Relaxed point defects in Zr3SiO8 (I-42m)

Each is one defect in a periodic cell, named by the atoms that it adds and removes. Nearby atoms may have rearranged, and its site needn't be the most stable one. Unless it was free, the lattice is the bulk crystal's, which may come from another functional.

O in place of one Si atom (O65Si7Zr24, charge -5, atomic moments summing to 0.9 μB), loosely relaxed in r2SCAN:
96
Lattice="-9.9327 0 0 0 -9.9327 0 -4.9663 -4.9663 10.4552" pbc="T T T"
Si -2.375 -7.555 0.018
Zr -4.905 -5.022 0.025
Si -7.415 -2.512 0.041
Zr -9.864 -0.064 0.027
O -6.364 -8.488 0.842
O -8.287 -6.414 0.815
O -1.438 -3.561 0.845
O -3.508 -1.637 0.819
O -1.396 -8.537 0.933
O -3.383 -6.549 0.897
O -6.399 -3.53 0.881
O -8.41 -1.512 0.903
O -8.934 -8.999 1.631
O -0.925 -0.996 1.634
O -3.965 -9.153 1.661
O -10.711 -5.968 1.664
O -5.811 -5.978 1.7
O -3.953 -4.12 1.702
O -8.951 -4.023 1.703
O -5.907 -0.98 1.704
Zr -4.726 -7.527 2.601
Zr -2.411 -5.216 2.601
Zr -7.391 -5 2.596
Zr -4.943 -2.548 2.599
Zr -2.348 -9.951 2.716
Zr -7.446 -9.893 2.738
Zr -9.926 -7.593 2.721
Zr -9.983 -2.496 2.741
O -2.4 -7.538 3.033
O -3.509 -11.398 3.481
O -6.315 -8.317 3.485
O -8.474 -6.431 3.479
O -11.558 -3.626 3.487
O -6.55 -3.392 3.489
O -8.387 -11.486 3.576
O -3.912 -6.026 3.821
O -11.08 -8.798 3.949
O -11.072 -11.244 4.154
O -8.63 -8.8 4.154
O -5.988 -10.891 4.366
O -3.948 -8.903 4.381
O -10.97 -5.993 4.382
O -6.247 -5.812 4.44
O -8.986 -3.951 4.367
O -4.133 -3.691 4.443
Zr -7.493 -7.458 5.134
Si -4.959 -4.983 5.136
Zr -2.483 -2.447 5.134
Si -4.976 -9.913 5.236
Si -9.961 -4.965 5.237
Zr -7.462 -12.413 5.306
Zr -12.41 -7.463 5.294
O -3.927 -10.882 6.067
O -6.01 -8.933 6.078
O -8.993 -6.016 6.066
O -10.944 -3.935 6.08
O -4.036 -5.908 6.198
O -5.96 -3.987 6.159
O -8.727 -11.142 6.329
O -11.173 -8.696 6.38
O -6.374 -11.477 6.93
O -11.466 -11.439 6.868
O -8.432 -8.405 6.868
O -3.572 -8.372 6.925
O -11.503 -6.366 6.927
O -8.399 -3.566 6.927
O -6.564 -6.561 6.956
O -3.381 -3.374 6.953
Zr -9.895 -12.333 7.73
Zr -7.528 -9.969 7.73
Zr -12.348 -9.854 7.751
Zr -10.011 -7.511 7.75
Zr -4.927 -12.437 7.877
Zr -5.035 -7.441 7.88
Zr -7.422 -5.001 7.874
Zr -12.419 -4.893 7.879
O -10.787 -13.98 8.735
O -13.883 -10.881 8.742
O -5.884 -9.075 8.736
O -8.98 -5.98 8.741
O -5.838 -14.023 8.813
O -10.816 -9.046 8.845
O -13.915 -5.946 8.824
O -8.898 -10.964 8.87
O -11.302 -11.478 9.535
O -8.383 -8.558 9.539
O -8.323 -13.528 9.615
O -13.334 -13.433 9.584
O -6.333 -11.539 9.618
O -13.361 -8.469 9.598
O -11.389 -6.502 9.597
O -6.425 -6.527 9.585
Si -12.304 -12.436 10.435
Si -7.423 -7.556 10.436
Zr -14.812 -9.962 10.453
Zr -9.9 -5.051 10.451

Zr in place of one O atom (O63Si8Zr25, charge +2), loosely relaxed in r2SCAN:
96
Lattice="-9.9327 0 0 0 -9.9327 0 -4.9663 -4.9663 10.4552" pbc="T T T"
Zr -4.913 -9.909 0.02
Zr -4.989 -5.016 0.041
Si -7.44 -2.516 0.029
Si -2.454 -2.456 0.021
O -1.457 -8.405 0.843
O -6.419 -8.463 0.882
O -8.453 -6.486 0.877
O -3.523 -6.48 0.865
O -6.455 -3.516 0.906
O -1.456 -3.439 0.897
O -8.413 -1.511 0.92
O -3.443 -1.467 0.904
O -1.01 -5.855 1.573
O -8.95 -9.046 1.67
O -3.963 -8.991 1.684
O -5.96 -5.934 1.705
O -8.996 -4.071 1.702
O -4.024 -4.046 1.679
O -5.859 -0.965 1.658
O -0.92 -0.901 1.689
Zr -9.962 -7.437 2.266
Zr -7.387 -9.994 2.56
Zr -4.972 -7.481 2.563
Zr -2.494 -4.958 2.623
Zr -9.943 -2.485 2.601
Zr -4.969 -2.524 2.615
Zr -2.451 -9.949 2.658
Zr -7.498 -5.021 2.662
O -3.442 -11.471 3.537
O -6.504 -8.437 3.538
O -3.469 -6.513 3.525
O -11.492 -3.433 3.537
O -6.558 -3.432 3.518
O -8.453 -11.367 3.597
O -11.363 -8.296 3.578
O -8.521 -6.732 3.602
O -10.972 -11.06 4.306
O -5.974 -10.971 4.325
O -3.992 -8.992 4.335
O -5.978 -5.909 4.343
O -10.923 -5.794 4.341
O -3.992 -3.951 4.336
O -8.939 -3.857 4.293
Si -9.889 -10.119 5.137
Zr -7.434 -12.402 5.232
Si -4.984 -9.994 5.223
Zr -9.939 -7.533 5.218
Zr -2.71 -7.487 5.235
Si -4.971 -4.927 5.242
Si -9.932 -4.763 5.211
Zr -2.526 -2.493 5.228
Zr -7.186 -7.429 5.262
O -8.899 -5.797 6.031
O -8.945 -11.034 6.147
O -3.99 -10.978 6.107
O -11.037 -9.187 6.089
O -5.983 -8.996 6.108
O -3.974 -5.94 6.113
O -10.951 -3.906 6.144
O -5.975 -3.944 6.113
O -11.523 -11.541 6.944
O -6.51 -11.46 6.913
O -3.494 -8.418 6.938
O -8.517 -8.295 6.864
O -11.342 -6.651 6.854
O -3.44 -3.48 6.916
O -8.401 -3.426 6.899
O -6.465 -6.485 6.965
Zr -4.952 -12.407 7.847
Zr -12.4 -9.959 7.814
Zr -7.483 -9.923 7.801
Zr -12.36 -5 7.788
Zr -7.431 -4.912 7.838
Zr -9.938 -12.411 7.859
Zr -4.956 -7.437 7.931
Zr -9.921 -7.464 8.163
O -10.86 -14.006 8.764
O -5.883 -13.96 8.773
O -13.952 -10.862 8.771
O -8.999 -10.84 8.765
O -5.961 -8.98 8.768
O -13.879 -5.908 8.783
O -8.924 -5.872 8.834
O -10.921 -9.041 8.858
O -8.437 -13.394 9.549
O -6.467 -11.397 9.532
O -13.404 -13.421 9.575
O -11.392 -11.461 9.583
O -13.453 -8.42 9.597
O -8.451 -8.413 9.601
O -11.383 -6.499 9.595
O -6.39 -6.456 9.595
Si -12.397 -12.446 10.447
Si -7.454 -12.386 10.42
Zr -4.982 -9.889 10.409
Zr -14.863 -4.99 10.427

Zr in place of one O atom (O63Si8Zr25, charge +4, atomic moments summing to 1.4 μB), loosely relaxed in r2SCAN:
96
Lattice="-9.9327 0 0 0 -9.9327 0 -4.9663 -4.9663 10.4552" pbc="T T T"
Zr -4.889 -9.919 0.019
Zr -4.986 -5.04 0.041
Si -7.435 -2.539 0.038
Si -2.436 -2.456 0.014
O -1.446 -8.406 0.838
O -6.405 -8.479 0.89
O -8.442 -6.495 0.879
O -3.522 -6.494 0.869
O -6.474 -3.565 0.917
O -1.451 -3.442 0.898
O -3.412 -1.462 0.905
O -8.385 -1.539 0.962
O -1.013 -5.854 1.563
O -5.836 -0.989 1.639
O -8.93 -9.058 1.663
O -3.948 -9.001 1.68
O -5.958 -5.948 1.707
O -9.009 -4.081 1.709
O -4.019 -4.048 1.66
O -0.904 -0.905 1.692
Zr -9.95 -7.44 2.198
Zr -7.353 -10.011 2.528
Zr -4.969 -7.501 2.539
Zr -2.445 -9.972 2.64
Zr -7.483 -4.996 2.63
Zr -2.493 -4.957 2.605
Zr -9.941 -2.488 2.607
Zr -4.96 -2.538 2.611
O -3.467 -11.462 3.539
O -6.513 -8.437 3.548
O -3.469 -6.524 3.522
O -11.501 -3.439 3.534
O -6.603 -3.385 3.503
O -11.268 -8.309 3.597
O -8.543 -6.812 3.626
O -8.568 -11.184 3.697
O -11.05 -11.071 4.3
O -5.987 -10.953 4.317
O -3.986 -8.974 4.342
O -5.99 -5.885 4.349
O -4.015 -3.945 4.324
O -8.961 -3.808 4.293
O -10.918 -5.804 4.364
Zr -7.441 -12.373 5.234
Si -10.01 -10.251 5.224
Si -4.989 -9.99 5.221
Zr -9.933 -7.51 5.216
Zr -2.779 -7.472 5.232
Si -9.937 -4.735 5.215
Zr -2.569 -2.513 5.23
Zr -7.116 -7.385 5.269
Si -4.98 -4.901 5.253
O -8.894 -5.79 6.003
O -4.001 -10.972 6.112
O -11.003 -9.16 6.056
O -5.97 -8.957 6.099
O -3.982 -5.943 6.098
O -5.99 -3.922 6.114
O -8.949 -11.004 6.19
O -10.972 -3.906 6.155
O -8.535 -8.282 6.78
O -11.316 -6.675 6.834
O -11.5 -11.506 6.913
O -6.518 -11.433 6.904
O -3.481 -8.411 6.937
O -3.457 -3.484 6.915
O -8.418 -3.411 6.89
O -6.445 -6.463 6.963
Zr -12.426 -9.969 7.834
Zr -7.491 -9.914 7.81
Zr -12.353 -4.983 7.793
Zr -7.432 -4.884 7.839
Zr -9.949 -12.414 7.886
Zr -4.971 -12.397 7.851
Zr -4.951 -7.432 7.956
Zr -9.923 -7.468 8.206
O -10.85 -14.025 8.773
O -5.872 -13.965 8.773
O -13.949 -10.874 8.785
O -8.987 -10.847 8.78
O -10.915 -9.066 8.847
O -5.96 -8.984 8.763
O -13.848 -5.919 8.796
O -8.907 -5.879 8.83
O -8.426 -13.402 9.539
O -6.463 -11.4 9.522
O -13.387 -13.438 9.57
O -11.384 -11.485 9.576
O -13.454 -8.428 9.597
O -8.439 -8.402 9.574
O -11.357 -6.539 9.602
O -6.362 -6.467 9.59
Si -12.388 -12.464 10.45
Si -7.451 -12.388 10.413
Zr -4.99 -9.883 10.406
Zr -14.85 -5 10.422

Zr in place of one O atom (O63Si8Zr25, charge +6), loosely relaxed in r2SCAN:
96
Lattice="-9.9327 0 0 0 -9.9327 0 -4.9663 -4.9663 10.4552" pbc="T T T"
Zr -4.978 -5.099 0.011
Si -7.488 -2.593 0.017
Zr -4.881 -0.066 0.042
O -3.545 -6.564 0.832
O -6.394 -8.524 0.893
O -1.468 -8.467 0.894
O -8.441 -6.567 0.909
O -6.535 -3.625 0.91
O -1.536 -3.553 0.884
O -8.476 -1.611 0.89
O -3.506 -1.593 0.867
O -8.942 -9.134 1.649
O -5.964 -5.987 1.648
O -1.03 -5.927 1.576
O -5.89 -1.049 1.602
O -3.929 -9.081 1.699
O -9.041 -4.121 1.701
O -4.049 -4.103 1.652
O -0.96 -0.951 1.704
Zr -9.912 -7.495 2.178
Zr -7.291 -9.955 2.531
Zr -4.898 -7.491 2.468
Zr -7.36 -4.83 2.528
Zr -2.44 -4.902 2.586
Zr -9.855 -2.451 2.604
Zr -4.851 -2.484 2.572
Zr -2.35 -9.886 2.718
O -3.419 -11.394 3.544
O -6.387 -8.405 3.546
O -3.456 -6.477 3.504
O -11.462 -3.386 3.541
O -6.489 -3.332 3.501
O -8.407 -11.273 3.551
O -11.207 -8.235 3.699
O -8.59 -7.212 3.789
O -5.919 -10.888 4.323
O -6.008 -5.802 4.311
O -3.984 -3.881 4.308
O -8.903 -3.755 4.263
O -11.013 -10.973 4.37
O -3.926 -8.914 4.374
O -10.874 -5.726 4.375
Zr -7.415 -12.272 5.177
Si -4.931 -9.947 5.242
Zr -7.007 -7.363 5.237
Si -5.007 -4.809 5.208
Si -9.908 -4.624 5.205
Zr -2.579 -2.51 5.192
Zr -9.971 -7.404 5.259
Zr -2.884 -7.364 5.261
Si -10.402 -10.45 5.759
O -8.853 -10.739 6.042
O -8.874 -5.699 5.966
O -3.907 -10.881 6.146
O -11.007 -8.982 6.147
O -5.912 -8.895 6.118
O -3.998 -5.835 6.069
O -5.972 -3.841 6.111
O -10.928 -3.792 6.169
O -8.543 -8.165 6.645
O -11.334 -6.586 6.807
O -6.492 -11.364 6.879
O -11.304 -11.324 6.859
O -6.431 -6.415 6.943
O -3.405 -3.375 6.94
O -8.406 -3.306 6.88
O -3.504 -8.329 6.973
Zr -7.556 -9.897 7.746
Zr -12.438 -4.959 7.815
Zr -7.492 -4.877 7.787
Zr -5.05 -12.431 7.865
Zr -12.573 -9.909 7.918
Zr -9.95 -12.542 7.996
Zr -5.054 -7.461 7.997
Zr -10.005 -7.489 8.238
O -8.994 -10.896 8.731
O -5.911 -14.026 8.769
O -13.978 -10.946 8.828
O -5.998 -9.057 8.762
O -13.876 -5.974 8.785
O -8.914 -5.926 8.804
O -10.865 -4.191 8.804
O -10.941 -9.129 8.854
O -8.449 -13.454 9.532
O -11.402 -11.573 9.538
O -6.452 -11.499 9.527
O -8.473 -8.462 9.492
O -13.389 -13.519 9.573
O -13.459 -8.529 9.563
O -11.383 -6.62 9.593
O -6.376 -6.559 9.609
Si -7.449 -12.459 10.419
Zr -5.049 -9.95 10.424
Si -7.449 -7.509 10.445
Zr -14.873 -5.072 10.425
Si -12.396 -12.527 10.453

Zr in place of one O atom (O63Si8Zr25, charge -2), loosely relaxed in r2SCAN:
96
Lattice="-9.9327 0 0 0 -9.9327 0 -4.9663 -4.9663 10.4552" pbc="T T T"
Zr -4.943 -9.936 0.021
Zr -4.956 -4.964 0.004
Si -7.445 -2.499 0.02
O -1.526 -8.476 0.907
O -6.381 -8.423 0.852
O -8.367 -6.45 0.866
O -3.495 -6.484 0.869
O -6.426 -3.474 0.882
O -1.471 -3.451 0.869
O -8.445 -1.563 0.936
O -3.49 -1.517 0.874
O -8.917 -9.082 1.634
O -0.98 -5.843 1.637
O -3.987 -9.016 1.682
O -5.9 -5.896 1.657
O -8.996 -4.068 1.686
O -4.009 -4.036 1.67
O -5.884 -0.936 1.673
O -0.941 -0.94 1.698
Zr -9.866 -7.479 2.286
Zr -4.921 -7.438 2.526
Zr -7.456 -4.993 2.637
Zr -2.476 -4.974 2.629
Zr -9.94 -2.506 2.601
Zr -4.974 -2.488 2.597
Zr -7.428 -9.973 2.662
Zr -2.436 -9.906 2.669
O -3.439 -11.483 3.522
O -6.398 -8.417 3.475
O -3.428 -6.528 3.532
O -11.502 -3.436 3.535
O -6.543 -3.401 3.524
O -8.452 -11.452 3.595
O -11.391 -8.351 3.584
O -8.416 -6.468 3.597
O -11.024 -11.066 4.343
O -5.934 -10.973 4.326
O -3.929 -9.02 4.345
O -5.93 -5.873 4.286
O -3.982 -3.954 4.344
O -8.978 -3.874 4.339
O -10.975 -5.817 4.396
Zr -9.823 -7.623 5.058
Zr -7.47 -12.392 5.247
Si -9.991 -10.114 5.212
Si -4.941 -9.994 5.216
Zr -7.133 -7.471 5.166
Si -4.972 -4.925 5.242
Zr -2.546 -2.504 5.236
Zr -2.619 -7.475 5.271
Si -9.959 -4.807 5.255
O -3.998 -10.998 6.117
O -5.909 -9.009 6.12
O -4.011 -5.943 6.122
O -8.982 -5.825 6.135
O -5.993 -3.955 6.108
O -9.059 -11.076 6.189
O -11.134 -9.164 6.158
O -10.973 -3.893 6.153
O -8.474 -8.33 6.743
O -6.554 -11.473 6.924
O -3.505 -8.415 6.945
O -11.521 -6.553 6.946
O -3.494 -3.474 6.91
O -8.406 -3.442 6.925
O -11.567 -11.554 6.973
O -6.496 -6.509 6.953
Zr -12.398 -9.929 7.845
Zr -7.501 -9.854 7.753
Zr -7.445 -4.953 7.849
Zr -9.934 -12.388 7.865
Zr -4.991 -12.392 7.856
Zr -4.968 -7.439 7.906
Zr -12.397 -4.956 7.853
Zr -9.935 -7.434 7.975
O -10.846 -13.981 8.776
O -5.889 -13.96 8.777
O -13.961 -10.873 8.776
O -8.958 -10.857 8.783
O -10.888 -9.008 8.828
O -5.94 -8.996 8.767
O -13.926 -5.907 8.8
O -8.954 -5.885 8.823
O -8.417 -8.431 9.525
O -13.357 -13.405 9.554
O -8.433 -13.41 9.564
O -6.417 -11.46 9.592
O -11.366 -11.427 9.558
O -13.42 -8.444 9.586
O -11.43 -6.449 9.594
O -6.444 -6.448 9.576
Si -12.358 -12.423 10.426
Si -7.443 -12.428 10.448
Zr -4.985 -9.93 10.431
Si -7.442 -7.44 10.448
Zr -14.872 -4.993 10.447

Zr in place of one O atom (O63Si8Zr25, charge -4, atomic moments summing to 1.5 μB), loosely relaxed in r2SCAN:
96
Lattice="-9.9327 0 0 0 -9.9327 0 -4.9663 -4.9663 10.4552" pbc="T T T"
Zr -9.926 -9.91 0.02
Si -7.531 -2.435 0.004
Si -2.535 -2.401 0.037
Zr -5.062 -9.865 0.089
O -6.27 -8.206 0.785
O -3.512 -6.376 0.843
O -1.55 -8.401 0.858
O -8.369 -6.416 0.854
O -6.454 -3.352 0.858
O -1.522 -3.37 0.907
O -8.682 -1.647 0.853
O -3.562 -1.43 0.91
O -8.75 -9.093 1.515
O -5.927 -5.762 1.631
O -6.055 -10.721 1.719
O -3.995 -8.94 1.696
O -0.99 -5.815 1.658
O -9.011 -4.066 1.687
O -4.057 -3.938 1.674
O -0.958 -0.842 1.75
Zr -9.862 -7.535 2.178
Zr -4.973 -7.326 2.479
Zr -5.127 -2.34 2.539
Zr -2.547 -4.959 2.593
Zr -9.993 -2.493 2.552
Zr -2.534 -9.904 2.696
Zr -7.518 -4.998 2.672
Zr -7.714 -9.796 3.144
O -3.461 -11.561 3.501
O -11.331 -8.391 3.526
O -6.24 -8.43 3.524
O -3.373 -6.586 3.491
O -11.451 -3.536 3.547
O -6.513 -3.435 3.537
O -8.471 -11.62 3.625
O -8.38 -6.554 3.566
O -5.863 -5.902 4.244
O -11.041 -11.173 4.336
O -5.924 -10.999 4.361
O -3.808 -9.133 4.383
O -3.894 -4.066 4.369
O -8.907 -4.033 4.377
O -10.917 -5.952 4.456
Zr -9.667 -7.807 4.951
Si -9.944 -10.256 5.153
Si -4.886 -10.043 5.227
Zr -7.051 -7.499 5.188
Zr -2.516 -7.517 5.246
Si -4.926 -4.988 5.248
Zr -2.531 -2.595 5.213
Si -9.932 -4.921 5.284
Zr -7.451 -2.553 5.257
O -3.973 -11.083 6.115
O -11.038 -9.273 6.096
O -4.024 -6.049 6.128
O -5.968 -4.03 6.096
O -9.087 -11.233 6.177
O -5.787 -9.029 6.169
O -8.973 -5.943 6.182
O -10.937 -3.968 6.156
O -8.432 -8.378 6.768
O -6.535 -11.516 6.922
O -3.403 -8.468 6.925
O -8.372 -3.522 6.948
O -3.501 -3.542 6.883
O -11.559 -11.638 6.983
O -11.55 -6.562 7.008
O -6.475 -6.567 7.025
Zr -7.432 -9.888 7.743
Zr -4.931 -12.404 7.85
Zr -12.313 -9.971 7.831
Zr -9.868 -12.412 7.87
Zr -4.861 -7.485 7.869
Zr -9.876 -7.371 7.891
Zr -12.392 -4.962 7.886
Zr -7.414 -5.024 7.911
O -13.98 -10.82 8.73
O -8.997 -10.77 8.732
O -10.877 -13.926 8.792
O -5.904 -13.916 8.78
O -10.883 -8.896 8.791
O -5.968 -8.932 8.779
O -13.991 -5.866 8.782
O -9.03 -5.81 8.854
O -13.339 -13.321 9.496
O -6.499 -11.374 9.541
O -11.416 -11.279 9.52
O -13.409 -8.43 9.526
O -8.495 -13.316 9.565
O -8.457 -8.349 9.559
O -6.528 -6.354 9.639
O -11.542 -6.323 9.636
Si -7.482 -12.353 10.426
Si -12.351 -12.337 10.383
Zr -5.004 -9.924 10.429
Zr -9.939 -9.808 10.434

Zr in place of one O atom (O63Si8Zr25, charge +3, atomic moments summing to 0.8 μB), loosely relaxed in r2SCAN:
96
Lattice="-9.9327 0 0 0 -9.9327 0 -4.9663 -4.9663 10.4552" pbc="T T T"
Zr -4.894 -9.908 0.027
Zr -4.984 -5.026 0.044
Si -7.435 -2.527 0.035
Si -2.444 -2.456 0.021
O -1.438 -8.406 0.838
O -6.4 -8.468 0.884
O -8.447 -6.5 0.875
O -3.512 -6.484 0.869
O -6.461 -3.538 0.915
O -1.453 -3.445 0.896
O -8.397 -1.522 0.934
O -3.421 -1.464 0.912
O -1 -5.856 1.576
O -8.93 -9.056 1.656
O -3.941 -8.995 1.684
O -5.957 -5.937 1.708
O -8.996 -4.078 1.697
O -4.017 -4.047 1.674
O -5.843 -0.972 1.66
O -0.905 -0.905 1.686
Zr -9.949 -7.448 2.225
Zr -4.971 -7.494 2.541
Zr -7.376 -10.012 2.558
Zr -7.493 -5.007 2.65
Zr -2.493 -4.964 2.619
Zr -9.944 -2.496 2.601
Zr -4.962 -2.533 2.62
Zr -2.432 -9.965 2.653
O -3.452 -11.458 3.545
O -6.506 -8.432 3.534
O -3.486 -6.513 3.531
O -11.497 -3.438 3.539
O -6.568 -3.426 3.518
O -8.483 -11.341 3.621
O -11.342 -8.276 3.581
O -8.541 -6.758 3.617
O -10.987 -11.045 4.3
O -5.986 -10.966 4.32
O -4.005 -8.974 4.347
O -8.949 -3.864 4.29
O -4.007 -3.945 4.332
O -5.994 -5.909 4.355
O -10.938 -5.812 4.365
Si -9.882 -10.117 5.115
Zr -7.449 -12.398 5.234
Si -4.998 -9.998 5.223
Zr -9.95 -7.534 5.228
Zr -2.787 -7.481 5.241
Si -4.983 -4.911 5.244
Si -9.942 -4.762 5.217
Zr -2.533 -2.487 5.229
Zr -7.154 -7.421 5.257
O -8.915 -5.814 6.027
O -4.003 -10.973 6.11
O -11.052 -9.156 6.067
O -6.003 -8.986 6.095
O -3.991 -5.947 6.104
O -10.964 -3.906 6.148
O -5.992 -3.941 6.116
O -8.956 -11.018 6.154
O -8.541 -8.277 6.841
O -11.53 -11.529 6.942
O -6.52 -11.451 6.91
O -3.521 -8.416 6.932
O -11.347 -6.665 6.857
O -3.455 -3.483 6.906
O -8.418 -3.429 6.89
O -6.468 -6.485 6.961
Zr -4.957 -12.393 7.845
Zr -12.406 -9.948 7.813
Zr -7.495 -9.916 7.795
Zr -12.355 -4.971 7.796
Zr -7.426 -4.893 7.839
Zr -9.943 -12.398 7.862
Zr -4.964 -7.425 7.956
Zr -9.926 -7.451 8.203
O -10.842 -14.012 8.765
O -5.867 -13.963 8.769
O -13.941 -10.865 8.775
O -8.987 -10.841 8.773
O -5.965 -8.985 8.762
O -13.856 -5.912 8.788
O -8.905 -5.871 8.844
O -10.914 -9.05 8.857
O -8.42 -13.396 9.544
O -6.452 -11.401 9.53
O -13.378 -13.433 9.562
O -11.377 -11.47 9.583
O -13.449 -8.421 9.593
O -8.451 -8.401 9.593
O -11.36 -6.515 9.61
O -6.371 -6.465 9.593
Si -12.382 -12.455 10.445
Si -7.443 -12.387 10.417
Zr -4.983 -9.889 10.402
Zr -14.847 -4.997 10.421

Zr in place of one O atom (O63Si8Zr25, charge +1, atomic moments summing to 0.8 μB), loosely relaxed in r2SCAN:
96
Lattice="-9.9327 0 0 0 -9.9327 0 -4.9663 -4.9663 10.4552" pbc="T T T"
Zr -4.918 -9.917 0.014
Zr -4.968 -5.001 0.03
Si -7.431 -2.508 0.022
Si -2.456 -2.463 0.016
O -6.411 -8.457 0.87
O -1.455 -8.426 0.853
O -8.428 -6.47 0.866
O -3.5 -6.48 0.868
O -6.438 -3.502 0.9
O -1.458 -3.448 0.89
O -8.404 -1.505 0.913
O -3.445 -1.476 0.9
O -0.987 -5.858 1.595
O -8.931 -9.049 1.663
O -3.97 -8.995 1.677
O -5.93 -5.929 1.684
O -8.992 -4.049 1.69
O -4.012 -4.045 1.678
O -5.854 -0.961 1.663
O -0.914 -0.908 1.698
Zr -9.917 -7.449 2.322
Zr -7.392 -10.001 2.573
Zr -4.962 -7.475 2.559
Zr -7.477 -5.004 2.638
Zr -2.48 -4.98 2.62
Zr -9.947 -2.493 2.613
Zr -4.962 -2.525 2.614
Zr -2.449 -9.936 2.659
O -3.451 -11.468 3.539
O -6.507 -8.422 3.524
O -3.465 -6.518 3.529
O -11.502 -3.439 3.531
O -6.549 -3.417 3.527
O -8.451 -11.384 3.588
O -11.408 -8.339 3.587
O -8.446 -6.558 3.578
O -10.988 -11.07 4.326
O -5.991 -10.958 4.329
O -4.011 -8.994 4.335
O -5.954 -5.9 4.332
O -10.929 -5.821 4.338
O -3.991 -3.949 4.344
O -8.956 -3.849 4.311
Zr -7.453 -12.403 5.23
Si -9.937 -10.109 5.169
Si -4.994 -9.991 5.226
Zr -9.911 -7.593 5.182
Zr -2.714 -7.5 5.245
Zr -7.191 -7.417 5.235
Si -4.968 -4.926 5.247
Si -9.937 -4.791 5.215
Zr -2.535 -2.501 5.226
O -4.005 -10.982 6.107
O -11.103 -9.184 6.119
O -5.998 -8.997 6.105
O -3.989 -5.942 6.127
O -8.917 -5.821 6.059
O -5.988 -3.951 6.112
O -10.962 -3.921 6.136
O -8.985 -11.049 6.151
O -8.509 -8.338 6.841
O -6.529 -11.461 6.916
O -3.52 -8.425 6.945
O -11.391 -6.621 6.861
O -3.455 -3.481 6.916
O -8.404 -3.433 6.905
O -11.538 -11.549 6.952
O -6.481 -6.492 6.97
Zr -4.96 -12.399 7.844
Zr -12.396 -9.942 7.822
Zr -7.481 -9.902 7.801
Zr -12.365 -4.997 7.796
Zr -7.435 -4.918 7.845
Zr -9.937 -12.401 7.855
Zr -4.959 -7.427 7.933
Zr -9.924 -7.452 8.095
O -10.851 -14 8.759
O -5.878 -13.961 8.771
O -13.954 -10.864 8.769
O -8.985 -10.845 8.769
O -10.9 -9.028 8.846
O -5.948 -8.985 8.77
O -13.887 -5.905 8.795
O -8.927 -5.882 8.828
O -6.449 -11.412 9.543
O -13.397 -13.416 9.571
O -8.429 -13.401 9.557
O -11.382 -11.451 9.573
O -13.434 -8.427 9.594
O -8.439 -8.415 9.58
O -11.379 -6.492 9.587
O -6.392 -6.456 9.6
Si -12.388 -12.436 10.44
Si -7.437 -12.401 10.431
Zr -4.973 -9.903 10.423
Zr -14.866 -4.983 10.439

Zr in place of one O atom (O63Si8Zr25, charge +5, atomic moments summing to 0.8 μB), loosely relaxed in r2SCAN:
96
Lattice="-9.9327 0 0 0 -9.9327 0 -4.9663 -4.9663 10.4552" pbc="T T T"
Zr -4.995 -5.103 0.025
Si -7.477 -2.611 0.026
Zr -4.892 -0.087 0.032
O -3.565 -6.578 0.835
O -6.408 -8.54 0.892
O -1.479 -8.475 0.88
O -8.451 -6.561 0.861
O -6.54 -3.652 0.92
O -1.527 -3.55 0.879
O -8.47 -1.62 0.894
O -3.508 -1.598 0.861
O -1.046 -5.93 1.565
O -5.887 -1.067 1.603
O -8.947 -9.132 1.667
O -3.95 -9.088 1.699
O -5.973 -6.008 1.674
O -9.048 -4.137 1.722
O -4.05 -4.115 1.662
O -0.96 -0.959 1.701
Zr -9.897 -7.471 2.18
Zr -7.291 -9.968 2.52
Zr -4.895 -7.502 2.512
Zr -7.403 -4.914 2.583
Zr -2.435 -4.899 2.596
Zr -9.85 -2.455 2.608
Zr -4.874 -2.511 2.582
Zr -2.359 -9.883 2.708
O -3.424 -11.407 3.526
O -3.427 -6.482 3.5
O -11.47 -3.369 3.534
O -6.517 -3.364 3.501
O -8.408 -11.267 3.557
O -6.45 -8.406 3.553
O -11.178 -8.266 3.656
O -8.549 -6.917 3.671
O -5.913 -10.892 4.32
O -3.924 -8.907 4.345
O -5.973 -5.823 4.332
O -3.983 -3.881 4.315
O -8.919 -3.729 4.286
O -11.018 -10.969 4.376
O -10.897 -5.689 4.391
Zr -7.407 -12.274 5.181
Si -4.928 -9.921 5.224
Zr -9.94 -7.384 5.23
Zr -7.066 -7.343 5.244
Si -4.978 -4.831 5.23
Si -9.913 -4.614 5.22
Zr -2.585 -2.495 5.188
Zr -2.773 -7.37 5.252
Si -10.4 -10.446 5.762
O -8.855 -10.752 6.043
O -8.867 -5.674 5.987
O -3.904 -10.867 6.124
O -5.903 -8.874 6.105
O -3.949 -5.824 6.087
O -5.952 -3.842 6.112
O -10.984 -8.979 6.151
O -10.923 -3.768 6.179
O -8.52 -8.191 6.705
O -11.319 -6.558 6.839
O -6.489 -11.359 6.876
O -11.301 -11.315 6.856
O -6.421 -6.402 6.933
O -3.396 -3.356 6.949
O -8.386 -3.3 6.901
O -3.472 -8.325 6.971
Zr -7.563 -9.895 7.76
Zr -12.45 -4.973 7.812
Zr -7.498 -4.891 7.8
Zr -5.059 -12.437 7.857
Zr -12.574 -9.91 7.911
Zr -9.952 -12.546 7.994
Zr -5.042 -7.468 7.961
Zr -10.004 -7.513 8.189
O -9.006 -10.899 8.735
O -5.913 -14.026 8.771
O -13.992 -10.944 8.809
O -5.989 -9.052 8.753
O -13.89 -5.98 8.787
O -8.927 -5.942 8.795
O -10.873 -4.192 8.803
O -10.949 -9.135 8.856
O -8.457 -13.467 9.534
O -11.403 -11.582 9.538
O -6.472 -11.495 9.525
O -8.472 -8.484 9.509
O -13.397 -13.533 9.575
O -13.463 -8.536 9.57
O -11.384 -6.632 9.601
O -6.391 -6.555 9.595
Si -12.399 -12.539 10.444
Si -7.462 -12.464 10.421
Zr -5.048 -9.949 10.42
Si -7.453 -7.514 10.44
Zr -14.883 -5.077 10.428
